Relaxed structures: Zn0.3125Cd0.6875Se/Hg0.25Zn0.25Cd0.1875Mg0.3125S0.375Se0.625 on InP(001)

Each layer is strained to the substrate's lattice, and an alloy is one quasirandom cell.

Bulk Hg0.25Zn0.25Cd0.1875Mg0.3125S0.375Se0.625, strained in its (001) plane (3 Cd, 4 Hg, 5 Mg, 6 S, 10 Se and 4 Zn atoms), relaxed in r2SCAN+rVV10:
32
Lattice="8.3226 0 0 0 8.3226 0 0 0 11.586" pbc="T T T"
Mg 8.266 0.059 0.704
Zn 0.018 4.124 0.761
Zn 4.152 4.186 0.8
Cd 4.184 8.283 0.776
S 6.248 4.178 1.939
S 2.081 4.169 2.044
S 6.3 0.007 2.136
Se 2.006 0.001 2.24
Mg 2.194 2.198 3.537
Hg 6.177 2.173 3.528
Mg 2.023 6.128 3.533
Cd 6.268 6.192 3.505
S 0.039 6.195 4.92
Se 0.07 2.09 4.965
Se 4.114 6.132 5.034
S 4.124 2.216 5.085
Cd 4.166 0.053 6.471
Zn 4.185 4.127 6.453
Hg 0.019 4.212 6.538
Hg 0.009 8.227 6.459
Se 2.238 4.144 7.96
Se 6.132 4.266 7.956
Se 2.094 0.019 8.112
Se 6.244 8.195 8.105
Mg 1.982 2.14 9.512
Hg 6.282 2.127 9.528
Mg 2.073 6.189 9.453
Zn 6.231 6.167 9.513
Se 4.203 6.118 10.883
Se 8.265 6.157 10.911
S 0.06 2.175 11.027
Se 4.072 2.193 10.99

A superlattice of the two layers (20 Cd, 5 Hg, 8 Mg, 11 S, 37 Se and 15 Zn atoms), relaxed in r2SCAN:
96
Lattice="8.3226 0 0 0 8.3226 0 0 0 35.6255" pbc="T T T"
Zn 4.18 0.069 0.602
Cd 4.199 4.09 0.663
Zn 8.293 4.212 0.708
Zn 8.301 8.277 0.66
Se 2.093 0.001 1.958
Se 6.228 0.098 2.054
Se 1.986 4.174 2.088
Se 6.34 4.075 2.198
Cd 2.061 2.047 3.623
Zn 6.27 2.051 3.605
Cd 2.083 6.29 3.634
Cd 6.236 6.29 3.66
Se 4.272 2.08 5.082
Se 8.214 2.063 5.123
Se 0.017 6.242 5.264
Se 4.14 6.244 5.271
Cd 0.014 0.04 6.81
Cd 4.137 0.066 6.806
Cd 0.018 4.105 6.817
Cd 4.142 4.097 6.814
Se 6.242 0.01 8.38
Se 6.242 4.161 8.413
Se 2.068 0.119 8.472
Se 2.08 4.036 8.507
Zn 2.058 2.054 9.997
Cd 6.267 2.068 10.009
Cd 2.061 6.257 9.988
Cd 6.271 6.266 9.994
Se 4.055 1.966 11.449
Se 0.109 2.074 11.533
Se 4.176 6.368 11.58
Se 8.317 6.257 11.663
Zn 0.016 4.127 12.935
Zn 0.015 0.046 12.984
Zn 4.179 0.048 12.996
Cd 4.173 4.125 12.96
Se 2.089 0.015 14.338
Se 6.263 0.14 14.396
Se 6.377 4.045 14.417
Se 1.967 4.164 14.382
Zn 6.288 2.113 15.933
Cd 6.308 6.244 15.887
Cd 2.051 2.084 15.978
Cd 2.028 6.256 15.961
Se 4.286 2.196 17.386
Se 8.211 2.121 17.498
Se 4.184 6.127 17.462
Se 8.31 6.218 17.625
Cd 4.217 0.016 18.881
Zn 0.007 4.13 18.94
Zn 4.181 4.145 18.912
Mg 8.265 0.05 19.017
S 6.235 4.173 20.144
S 2.112 4.13 20.195
Se 2.078 0.034 20.429
S 6.26 0.002 20.377
Mg 2.062 6.121 21.689
Cd 6.257 6.177 21.739
Mg 2.199 2.213 21.763
Hg 6.164 2.177 21.762
S 0.074 6.19 23.109
Se 0.071 2.09 23.191
S 4.11 2.217 23.331
Se 4.099 6.126 23.269
Cd 4.144 0.046 24.724
Zn 4.164 4.127 24.705
Hg 0.016 8.21 24.691
Hg 0.021 4.221 24.773
Se 2.227 4.15 26.231
Se 6.126 4.26 26.204
Se 2.083 0.024 26.388
Se 6.241 8.194 26.353
Mg 2.081 6.193 27.741
Mg 2.001 2.149 27.805
Hg 6.258 2.126 27.804
Zn 6.215 6.161 27.771
Se 4.199 6.105 29.192
Se 8.257 6.14 29.171
S 0.057 2.186 29.298
Se 4.068 2.192 29.324
Mg 8.255 0.049 30.522
Zn 0.011 4.127 30.646
Zn 4.14 4.19 30.744
Cd 4.155 8.265 30.704
S 6.262 4.177 31.877
S 2.049 4.184 32.003
S 6.329 8.307 31.983
Se 1.928 8.289 32.111
Mg 2.102 2.148 33.43
Hg 6.247 2.119 33.427
Cd 6.353 6.217 33.426
Mg 1.958 6.157 33.517
S 4.102 1.981 34.852
Se 4.142 6.324 34.867
Se 0.058 2.112 35.003
S 0.011 6.216 35.047
